Relaxed structures: P63/mmc AlTi4N3(0001) on Cmce Bi2TeO6(110)

6 cells of AlTi4N3(0001) on 1 of Bi2TeO6(110), with [1-100] along [001]; the film is strained by +4.2% and −3.0% in the plane and −0.2% along its normal. The learned potential PET-MAD placed the film on the substrate, for up to three pairs of terminations. DFT then relaxed up to 6 Å on each side of the interface, with the rest of the substrate held and the rest of the film rigid, and the same atoms of each slab alone.

The interface (6 Al, 16 Bi, 18 N, 48 O, 8 Te and 24 Ti atoms), relaxed in r2SCAN+rVV10:
120
Lattice="5.3732 0 0 0 8.6704 0 0 0 46.08" pbc="T T F"
O 2.069 2.258 7.07
Bi 0.202 5.498 8.066
O 2.377 4.639 8.413
O 1.411 7.132 8.547
O 4.197 7.064 8.639
Te 2.682 2.768 8.688
O 4.456 3.376 9.307
Bi 5.365 0.052 9.4
O 3.104 1.069 9.395
O 1.537 2.81 10.241
Bi 2.726 6.433 10.156
O 0.316 5.338 10.353
Te 5.364 3.627 11.114
O 1.328 8.023 11.105
O 4.079 8.047 11.125
O 4.959 1.91 11.698
Bi 2.761 0.972 11.924
O 3.84 4.432 12.033
O 1.137 3.815 12.642
Bi 0.07 7.273 12.821
O 2.293 6.258 13.113
O 1.343 0.172 13.682
O 4.03 0.208 13.67
Te 2.687 4.525 13.676
O 3.08 2.793 14.24
Bi 5.321 1.828 14.553
O 4.03 5.36 14.814
O 1.343 4.52 15.088
Bi 2.635 8.051 15.349
O 0.393 7.087 15.663
O 1.343 1.001 16.232
O 4.03 1.037 16.22
Te 0 5.354 16.226
O 4.98 3.622 16.789
Bi 2.739 2.657 17.103
O 4.03 6.189 17.364
O 1.343 5.349 17.637
Bi 0.052 0.21 17.899
O 2.293 7.916 18.212
O 1.343 1.83 18.781
O 4.03 1.866 18.77
Te 2.687 6.183 18.776
O 3.08 4.451 19.339
Bi 5.321 3.486 19.652
O 4.03 7.018 19.914
O 1.343 6.178 20.187
Bi 2.635 1.039 20.448
O 0.393 0.074 20.762
O 1.343 2.659 21.331
O 4.03 2.695 21.319
Te 0 7.012 21.325
O 4.98 5.28 21.888
Bi 2.813 4.362 22.262
O 3.888 7.936 22.318
Bi 0.01 1.884 22.94
O 1.135 7.132 22.913
O 2.264 0.883 23.674
O 3.91 3.388 23.948
O 1.2 3.503 23.909
O 3.142 5.902 23.98
Te 2.833 7.78 23.953
Bi 0.413 5.558 24.741
O 4.241 8.113 25.111
Bi 2.53 2.694 25.448
O 1.71 7.372 25.546
O 1.894 4.697 26.17
Bi 3.28 6.277 26.735
Te 5.195 1.843 27.302
O 2.5 0.337 28.486
O 2.519 3.362 28.504
O 5.105 4.812 28.508
O 5.148 7.557 28.506
Ti 0.75 0.352 29.437
Ti 0.76 3.35 29.442
Ti 3.351 1.837 29.451
Ti 0.606 6.179 29.538
Ti 3.412 7.683 29.544
Ti 3.42 4.68 29.579
N 4.309 0.419 30.67
N 1.59 1.851 30.657
N 4.306 3.284 30.679
N 1.611 4.752 30.703
N 4.306 6.188 30.739
N 1.612 7.624 30.698
Ti 2.525 0.412 31.87
Ti 5.193 1.848 31.883
Ti 2.514 3.291 31.879
Ti 5.238 4.728 31.903
Ti 2.514 6.181 31.924
Ti 5.229 7.651 31.894
N 0.727 0.42 33.15
N 3.423 1.849 33.149
N 0.726 3.283 33.153
N 3.409 4.742 33.156
N 0.73 6.188 33.156
N 3.411 7.633 33.153
Ti 4.304 0.407 34.39
Ti 1.617 1.852 34.39
Ti 4.304 3.297 34.39
Ti 1.617 4.742 34.39
Ti 4.304 6.187 34.39
Ti 1.617 7.632 34.39
N 2.529 0.407 35.584
N 5.216 1.852 35.584
N 2.529 3.297 35.584
N 5.216 4.742 35.584
N 2.529 6.187 35.584
N 5.216 7.632 35.584
Ti 0.752 0.406 36.725
Ti 3.438 1.851 36.725
Ti 0.752 3.296 36.725
Ti 3.438 4.742 36.725
Ti 0.752 6.187 36.725
Ti 3.438 7.632 36.725
Al 4.402 0.401 38.94
Al 1.715 1.846 38.94
Al 4.402 3.291 38.94
Al 1.715 4.736 38.94
Al 4.402 6.182 38.94
Al 1.715 7.627 38.94

The strained slab of P63/mmc AlTi4N3(0001) alone (6 Al, 18 N and 24 Ti atoms), relaxed in r2SCAN+rVV10:
48
Lattice="5.3732 0 0 0 8.6704 0 0 0 22.4" pbc="T T F"
Ti 0.795 0.394 6.519
Ti 3.482 1.839 6.519
Ti 0.795 3.284 6.519
Ti 3.482 4.729 6.519
Ti 0.795 6.174 6.519
Ti 3.482 7.619 6.519
N 4.38 0.394 7.63
N 1.694 1.839 7.63
N 4.38 3.284 7.63
N 1.694 4.729 7.63
N 4.38 6.174 7.63
N 1.694 7.619 7.63
Ti 2.604 0.394 8.839
Ti 5.291 1.839 8.839
Ti 2.604 3.284 8.839
Ti 5.291 4.729 8.839
Ti 2.604 6.174 8.839
Ti 5.291 7.619 8.839
N 0.807 0.394 10.101
N 3.494 1.839 10.101
N 0.807 3.284 10.101
N 3.494 4.729 10.101
N 0.807 6.174 10.101
N 3.494 7.619 10.101
Ti 4.382 0.394 11.338
Ti 1.696 1.839 11.338
Ti 4.382 3.284 11.338
Ti 1.696 4.729 11.338
Ti 4.382 6.174 11.338
Ti 1.696 7.619 11.338
N 2.608 0.394 12.532
N 5.294 1.839 12.532
N 2.608 3.284 12.532
N 5.294 4.729 12.532
N 2.608 6.174 12.532
N 5.294 7.619 12.532
Ti 0.83 0.393 13.673
Ti 3.517 1.838 13.673
Ti 0.83 3.283 13.673
Ti 3.517 4.728 13.673
Ti 0.83 6.173 13.673
Ti 3.517 7.619 13.673
Al 4.48 0.388 15.888
Al 1.794 1.833 15.888
Al 4.48 3.278 15.888
Al 1.794 4.723 15.888
Al 4.48 6.168 15.888
Al 1.794 7.614 15.888

The interface (6 Al, 16 Bi, 18 N, 48 O, 8 Te and 24 Ti atoms), relaxed in r2SCAN+rVV10:
120
Lattice="5.3732 0 0 0 8.6704 0 0 0 44.8" pbc="T T F"
O 3.793 2.498 6.596
O 2.167 4.553 7.443
Bi 0.046 5.441 7.407
O 1.271 7.09 7.841
O 4.05 7.051 7.947
Te 2.697 2.815 8.01
Bi 5.258 0.024 8.692
O 2.835 1.089 8.757
O 0.895 2.756 8.963
O 3.68 3.693 9.385
Bi 2.614 6.435 9.477
O 0.282 5.318 9.63
O 1.255 8.027 10.405
O 3.987 8.032 10.442
Te 5.331 3.627 10.463
O 4.993 1.924 11.142
Bi 2.712 0.974 11.266
O 1.556 3.71 11.585
O 4.268 4.586 11.753
Bi 0.028 7.266 12.142
O 2.293 6.258 12.436
O 1.343 0.172 13.005
O 4.03 0.208 12.993
Te 2.687 4.525 12.999
O 3.08 2.793 13.563
Bi 5.321 1.828 13.876
O 4.03 5.36 14.137
O 1.343 4.52 14.411
Bi 2.635 8.051 14.672
O 0.393 7.087 14.986
O 4.03 1.037 15.543
Te 0 5.354 15.549
O 1.343 1.001 15.555
O 4.98 3.622 16.112
Bi 2.739 2.657 16.426
O 4.03 6.189 16.687
O 1.343 5.349 16.96
Bi 0.052 0.21 17.222
O 2.293 7.916 17.535
O 1.343 1.83 18.105
O 4.03 1.866 18.093
Te 2.687 6.183 18.099
O 3.08 4.451 18.662
Bi 5.321 3.486 18.975
O 4.03 7.018 19.237
O 1.343 6.178 19.51
Bi 2.635 1.039 19.771
O 0.393 0.074 20.085
O 4.03 2.695 20.642
Te 0 7.012 20.648
O 1.343 2.659 20.654
O 4.98 5.28 21.212
Bi 2.771 4.365 21.599
O 3.964 7.954 21.682
Bi 0.03 1.752 22.179
O 1.302 6.991 22.156
O 2.102 0.828 22.785
O 3.898 3.345 23.232
O 1.225 3.367 23.334
Te 2.789 7.74 23.268
O 3.43 5.97 23.387
O 4.044 0.172 24.228
Bi 5.286 4.797 24.372
Bi 2.762 2.065 24.599
O 1.777 7.479 24.881
O 4.636 3.082 25.705
Bi 2.591 5.828 26.199
Te 0.08 1.467 26.546
O 2.525 0.309 27.811
O 2.571 3.325 27.802
O 5.273 7.596 27.821
O 5.2 4.682 27.852
Ti 4.231 0.332 28.798
Ti 1.71 1.827 28.838
Ti 4.243 3.312 28.807
Ti 1.547 4.672 28.825
Ti 4.394 6.176 28.801
Ti 1.598 7.604 28.798
N 0.738 0.364 30.002
N 3.448 1.808 30.008
N 0.725 3.244 30.004
N 3.42 4.695 30.008
N 0.738 6.144 30.019
N 3.414 7.573 30.005
Ti 2.526 0.362 31.201
Ti 5.192 1.81 31.204
Ti 2.507 3.234 31.207
Ti 5.204 4.692 31.214
Ti 2.512 6.139 31.213
Ti 5.198 7.583 31.203
N 4.311 0.364 32.468
N 1.614 1.8 32.463
N 4.309 3.237 32.468
N 1.624 4.698 32.468
N 4.307 6.14 32.464
N 1.624 7.574 32.464
Ti 0.729 0.356 33.7
Ti 3.416 1.801 33.7
Ti 0.729 3.246 33.7
Ti 3.416 4.691 33.7
Ti 0.729 6.136 33.7
Ti 3.416 7.581 33.7
N 2.504 0.356 34.894
N 5.191 1.801 34.894
N 2.504 3.246 34.894
N 5.191 4.691 34.894
N 2.504 6.136 34.894
N 5.191 7.581 34.894
Ti 4.281 0.355 36.036
Ti 1.595 1.8 36.036
Ti 4.281 3.246 36.036
Ti 1.595 4.691 36.036
Ti 4.281 6.136 36.036
Ti 1.595 7.581 36.036
Al 0.631 0.35 38.251
Al 3.318 1.795 38.251
Al 0.631 3.24 38.251
Al 3.318 4.686 38.251
Al 0.631 6.131 38.251
Al 3.318 7.576 38.251
